Relaxed structures from a DFT study of gaseous SiH2(nPr); name: dihydrido(propyl)silicon

They can include metastable forms and fragments. An ion may have rearranged or come apart. Learned potentials proposed many of the starting structures.

The neutral form of SiH2(nPr) (3 C, 9 H and 1 Si atoms, doublet), relaxed in ωB97X-D3(BJ):
13
pbc="F F F"
Si -1.94 1.42 -0.038
H -2.025 1.697 -1.503
H -1.388 2.623 0.652
C 1.424 -1.171 0.084
C 0.561 0.06 -0.192
C -0.886 -0.097 0.304
H 2.454 -1.032 -0.282
H 1.475 -1.383 1.164
H 1.008 -2.064 -0.411
H 1.017 0.946 0.284
H 0.555 0.272 -1.276
H -0.896 -0.298 1.389
H -1.359 -0.972 -0.175

The cation of SiH2(nPr) (3 C, 9 H and 1 Si atoms, charge +1, singlet), relaxed in ωB97X-D3(BJ):
13
pbc="F F F"
Si -0.679 -1.287 0.317
H -0.447 -2.28 -0.747
H -0.693 -1.81 1.692
C 1.218 0.205 0.289
C 0.178 0.893 -0.606
C -1.218 0.404 -0.14
H 2.262 0.32 -0.039
H 1.141 0.495 1.348
H 1.17 -0.945 0.249
H 0.281 1.984 -0.534
H 0.35 0.618 -1.659
H -1.994 0.45 -0.916
H -1.569 0.953 0.748

The anion of SiH2(nPr) (3 C, 9 H and 1 Si atoms, charge -1, singlet), relaxed in ωB97X-D3(BJ):
13
pbc="F F F"
Si -2.133 1.424 0.023
H -1.787 1.657 -1.465
H -1.186 2.524 0.554
C 1.417 -1.148 0.07
C 0.515 0.068 -0.182
C -0.924 -0.086 0.313
H 2.446 -0.995 -0.305
H 1.483 -1.371 1.15
H 1.011 -2.049 -0.423
H 0.961 0.961 0.292
H 0.496 0.292 -1.264
H -0.917 -0.304 1.4
H -1.383 -0.976 -0.163

The neutral form of SiH(nPr) (3 C, 8 H and 1 Si atoms, singlet), relaxed in ωB97X-D3(BJ):
12
pbc="F F F"
Si 2.006 -0.873 -0.354
H 2.487 -0.964 -1.798
C -1.182 -0.518 0.814
C -0.301 0.675 0.456
C 0.622 0.362 -0.724
H -1.814 -0.803 -0.032
H -1.834 -0.301 1.664
H -0.569 -1.387 1.08
H 0.303 0.954 1.327
H -0.933 1.54 0.229
H 1.169 1.262 -1.055
H 0.046 0.052 -1.606

The cation of SiH(nPr) (3 C, 8 H and 1 Si atoms, charge +1, doublet), relaxed in ωB97X-D3(BJ):
12
pbc="F F F"
Si -0.167 1.539 0.758
H -1.517 1.38 1.361
C -0.402 -0.007 -1.19
C 0.047 -0.831 0.021
C 0.944 0.064 0.909
H 0.428 0.264 -1.844
H -1.206 -0.465 -1.768
H -0.892 0.993 -0.92
H -0.817 -1.19 0.583
H 0.601 -1.708 -0.32
H 1.056 -0.275 1.941
H 1.927 0.235 0.469

The anion of SiH(nPr) (3 C, 8 H and 1 Si atoms, charge -1, doublet), relaxed in ωB97X-D3(BJ):
12
pbc="F F F"
Si -0.093 1.891 1.414
H -1.38 1.173 1.902
C -0.347 -0.132 -1.392
C -0.03 -0.732 -0.023
C 0.787 0.216 0.863
H 0.577 0.089 -1.939
H -0.953 -0.809 -2.007
H -0.887 0.811 -1.269
H -0.971 -0.963 0.49
H 0.493 -1.692 -0.17
H 1.077 -0.319 1.779
H 1.728 0.466 0.35
